Relaxed structures from a DFT study of an N vacancy in a stack of amorphous Al2O3 between TaN(001) electrodes with 4.8 more O per nm²

They can include metastable forms and reference structures, such as a clean host or a free molecule. Learned potentials proposed many of the starting structures, and made any amorphous part.

A periodic cell (Al74N64O123Ta65), relaxed in r2SCAN:
326
Lattice="11.2093 0 0 0 11.2093 0 0.498 0.6534 28.3626" pbc="T T T"
N 5.668 7.906 0.048
Ta 7.882 8.385 0.037
N 0.603 0.169 0.114
Ta 2.825 0.592 0.139
N 9.155 1.913 0.126
N 2.323 2.737 0.105
N 6.593 3.671 0.102
N 10.842 4.54 0.074
N 3.957 5.336 0.103
N 8.231 6.173 0.072
Ta 5.267 10.073 0.15
Ta 0.922 9.123 0.157
N 3.083 9.619 0.151
N 7.421 10.551 0.167
Ta 9.646 10.976 0.185
N 4.533 3.128 2.024
N 0.256 2.43 2.095
N 8.653 4.025 2.135
N 3.594 7.368 2.13
Ta 9.972 8.727 2.087
N 2.624 0.538 2.238
Ta 4.875 0.973 2.187
N 7.056 1.548 2.202
N 1.725 4.929 2.15
N 6.062 5.852 2.154
N 10.438 6.576 2.21
Ta 1.375 7.187 2.16
Ta 5.697 8.031 2.218
Ta 0.327 0.273 2.253
Ta 9.278 1.908 2.32
Ta 2.413 2.789 2.292
Ta 6.548 3.74 2.328
Ta 10.745 4.423 2.292
Ta 3.925 5.219 2.338
N 7.835 8.395 2.261
Ta 2.928 9.431 2.327
Ta 8.244 6.194 2.4
N 0.798 9.369 2.411
N 5.009 10.055 2.382
Ta 7.208 10.536 2.358
N 9.408 10.876 2.361
Ta 2.593 0.73 4.325
Ta 11.193 2.269 4.306
Ta 4.267 3.268 4.269
Ta 6.896 1.325 4.433
N 8.966 2.031 4.448
Ta 8.616 4.237 4.431
Ta 1.917 4.943 4.353
N 1.219 6.957 4.358
Ta 3.4 7.539 4.351
N 9.975 8.83 4.379
N 4.721 1.091 4.474
N 2.078 2.815 4.519
N 6.463 3.546 4.477
N 10.894 4.466 4.47
N 4.074 5.464 4.527
Ta 6.256 5.82 4.454
Ta 10.213 6.584 4.465
N 5.607 7.962 4.489
Ta 7.861 8.158 4.473
N 3.12 9.778 4.463
Ta 5.348 10.159 4.505
N 7.55 10.365 4.472
Ta 9.59 11.078 4.506
N 0.539 11.298 4.524
Ta 0.948 9.118 4.612
N 0.148 2.43 6.549
N 4.376 3.034 6.454
N 1.773 5.058 6.539
Ta 8.219 6.204 6.501
N 7.071 1.548 6.569
Ta 9.231 1.841 6.588
N 8.633 4.016 6.64
Ta 1.31 7.22 6.564
N 3.509 7.421 6.62
Ta 10.059 8.688 6.598
Ta 2.884 9.526 6.575
Ta 7.192 10.523 6.587
N 9.413 10.825 6.639
Ta 0.36 0.331 6.732
N 2.614 0.617 6.662
Ta 2.287 2.917 6.719
Ta 6.381 3.698 6.656
Ta 10.844 4.449 6.729
Ta 3.989 5.2 6.668
N 7.857 8.39 6.739
N 4.998 10.086 6.682
Ta 4.922 0.991 6.778
N 6.08 5.836 6.75
N 10.402 6.571 6.753
Ta 5.651 8.025 6.778
N 0.813 9.39 6.834
Ta 6.787 1.457 8.75
Ta 4.386 3.235 8.747
N 1.337 7.063 8.74
N 2.987 9.63 8.749
N 7.348 10.536 8.737
N 9.049 1.897 8.764
N 6.569 3.64 8.823
Ta 1.658 4.822 8.753
N 4.009 5.38 8.829
N 8.211 6.216 8.825
N 9.947 8.793 8.794
Ta 9.662 11.055 8.754
Ta 2.46 0.677 8.928
N 4.653 0.955 8.942
Ta 11.245 2.33 8.907
N 2.179 2.742 8.893
Ta 8.747 4.034 8.905
N 10.794 4.485 8.933
Ta 3.604 7.511 8.914
Ta 5.179 9.936 8.891
N 0.486 11.341 8.944
Ta 10.383 6.64 9.046
Ta 7.708 8.422 9.029
N 5.717 7.783 9.084
Ta 0.876 9.106 9.111
Ta 6.104 5.639 9.331
O 3.374 7.399 10.748
O 6.584 1.327 10.761
O 11.234 2.316 10.813
O 4.192 2.969 10.821
O 8.72 3.921 10.785
O 2.74 0.701 10.87
O 1.771 4.886 10.88
O 10.549 6.468 10.908
O 7.986 8.757 10.854
O 0.84 9.201 10.912
O 4.947 10.27 10.9
O 9.669 11.148 10.866
Al 4.674 1.069 10.957
O 6.161 5.34 11.133
Al 2.864 3.726 11.739
Al 8.882 9.878 11.827
Al 10.64 1.076 11.858
Al 0.646 5.865 11.894
Al 7.695 1.584 12.101
Al 9.597 3.876 12.286
Al 3.275 6.809 12.369
Al 4.257 9.588 12.378
O 9.354 2.121 12.616
Al 2.454 0.733 12.744
O 4.406 0.999 12.743
Al 6.701 4.678 12.722
O 1.518 7.214 12.708
Al 0.934 9.107 12.702
O 3.459 5.079 12.832
O 10.175 9.207 12.814
O 2.598 9.968 12.782
O 7.903 11.11 12.768
O 2.09 2.628 12.903
O 6.621 2.833 12.853
O 11.175 4.521 12.928
O 4.524 7.88 12.947
O 0.577 0.317 12.989
O 8.438 4.868 13.174
O 7.065 7.086 13.195
Al 5.448 1.923 13.843
Al 6.032 8.302 13.89
Al 8.439 6.428 13.994
O 5.179 9.947 13.956
O 5.744 4.904 14.212
Al 0.777 3.555 14.269
Al 3.977 4.561 14.491
O 10.029 7.086 14.453
Al 7.935 10.99 14.549
Al 9.952 8.977 14.577
O 7.915 9.14 14.554
O 0.61 9.271 14.65
O 2.679 0.432 14.759
O 6.638 1.019 14.839
O 4.271 2.763 14.826
Al 0.433 11.467 14.874
O 9.736 11.061 14.966
O 0.782 2.007 15.074
O 2.274 4.124 15.17
Al 3.907 10.391 15.161
Al 2.63 2.165 15.486
O 10.646 4.218 15.55
Al 6.045 5.998 15.576
O 4.009 6.099 15.595
O 7.821 6.213 15.604
O 5.827 7.87 15.65
Al 10.783 5.975 15.657
O 1.264 6.518 15.787
O 3.16 8.866 15.781
Al 1.487 8.315 15.877
Al 7.696 8.81 16.328
O 9.608 9.027 16.481
Al 6.327 0.709 16.575
Al 2.561 5.329 16.636
Al 4.254 7.738 16.64
O 7.654 10.671 16.566
O 4.793 11.025 16.598
O 0.38 11.129 16.684
Al 9.73 11.023 16.9
Al 9.752 3.445 16.955
O 8.136 4.066 17.077
O 9.655 1.697 17.25
O 2.553 1.866 17.25
O 9.933 6.331 17.16
O 6.098 5.479 17.268
O 3.972 4.247 17.353
Al 8.091 5.911 17.459
O 0.855 8.378 17.532
O 6.279 2.054 17.56
O 7.593 7.707 17.671
Al 10.344 7.94 17.715
Al 6.54 3.71 17.821
O 1.548 4.314 17.768
Al 1.556 0.495 17.898
O 3.162 6.83 17.873
O 4.972 8.783 17.989
Al 4.309 10.435 18.27
Al 2.981 3.248 18.425
O 2.611 10.432 18.36
O 10.211 3.898 18.677
Al 4.666 5.359 18.675
O 9.596 10.908 18.761
Al 1.855 7.668 18.863
Al 6.356 8.076 18.87
Al 10.009 1.453 18.993
Al 0.51 4.72 19.064
O 0.569 1.302 19.236
O 8.086 5.511 19.267
O 0.604 6.435 19.34
O 9.887 8.229 19.323
O 5.849 4.146 19.394
O 5.598 6.696 19.567
O 3.322 4.652 19.71
O 7.263 9.313 19.66
O 5.107 11.16 19.669
O 3.098 2.002 19.877
Al 9.017 9.68 20.012
Al 9.032 4.262 20.159
O 9.225 2.314 20.361
O 1.58 8.415 20.445
O 0.951 3.798 20.534
Al 6.607 5.484 20.514
Al 1.458 2.091 20.563
Al 11.047 7.64 20.596
Al 6.458 10.513 20.75
Al 4.378 1.166 21.001
O 8.187 10.981 21.073
O 10.081 5.333 21.262
O 7.622 4.252 21.371
Al 3.673 4.367 21.39
O 10.012 9.037 21.482
Al 8.721 1.284 21.711
O 4.983 5.512 21.714
O 5.928 0.67 21.837
O 7.695 6.845 21.811
O 5.881 9.152 21.858
Al 0.627 4.92 21.98
O 3.54 11.065 21.994
O 4.237 2.796 22.076
O 0.592 6.836 22.089
O 1.39 1.445 22.178
Al 1.762 8.195 22.316
O 10.163 0.622 22.545
O 2.379 4.955 22.545
Al 9.094 6.107 22.579
O 3.537 8.15 22.599
O 1.09 9.859 22.665
Al 10.539 10.091 22.739
Al 6.879 8.01 22.822
Al 4.466 9.734 22.809
O 7.72 2.071 22.946
Al 4.37 6.599 22.946
O 11.163 3.587 22.995
Al 7.456 3.801 23.035
Al 2.116 11.233 23.024
Al 11.194 1.874 23.322
Al 6.505 0.794 23.515
O 8.779 4.75 23.704
Al 4.542 3.043 23.838
O 5.837 7.016 23.829
O 9.814 7.168 23.863
O 5.993 4.124 23.957
O 7.796 8.83 24.054
O 5.612 10.349 24.079
O 1.59 7.846 24.343
O 5.136 1.522 24.433
O 3.886 5.724 24.408
O 3.187 10.317 24.377
O 1.074 0.821 24.546
O 10.346 9.798 24.488
O 9.973 2.328 24.633
O 2.889 3.187 24.573
Al 10.23 4.107 24.586
Al 2.312 4.929 24.567
O 0.497 5.257 24.633
O 7.783 11.438 24.679
Al 11.347 6.95 24.757
Al 5.562 5.55 25.065
Al 9.243 8.438 25.062
Al 6.996 9.939 25.275
Al 4.515 11.303 25.35
Al 2.496 8.946 25.37
Al 8.857 1.334 25.518
Al 2.086 2 25.584
Al 11.311 10.786 25.588
O 10.558 7.591 26.23
O 5.007 4.174 26.305
O 9.539 4.56 26.255
O 3.297 1.019 26.385
O 0.86 2.848 26.447
O 2.296 5.395 26.382
O 6.525 6.329 26.357
O 3.791 8.312 26.359
O 8.22 9.145 26.409
O 1.369 9.881 26.38
O 7.721 2.196 26.503
O 5.746 10.63 26.479
O 10.085 11.66 26.468
Ta 9.335 4.624 28.044
Ta 4.926 3.87 28.081
Ta 2.291 5.563 28.176
Ta 6.63 6.478 28.184
Ta 3.961 8.171 28.235
N 10.473 9.594 28.23
N 5.373 1.726 28.298
Ta 7.398 2.153 28.328
Ta 0.546 2.999 28.298
Ta 10.775 7.51 28.295
N 1.792 7.627 28.313
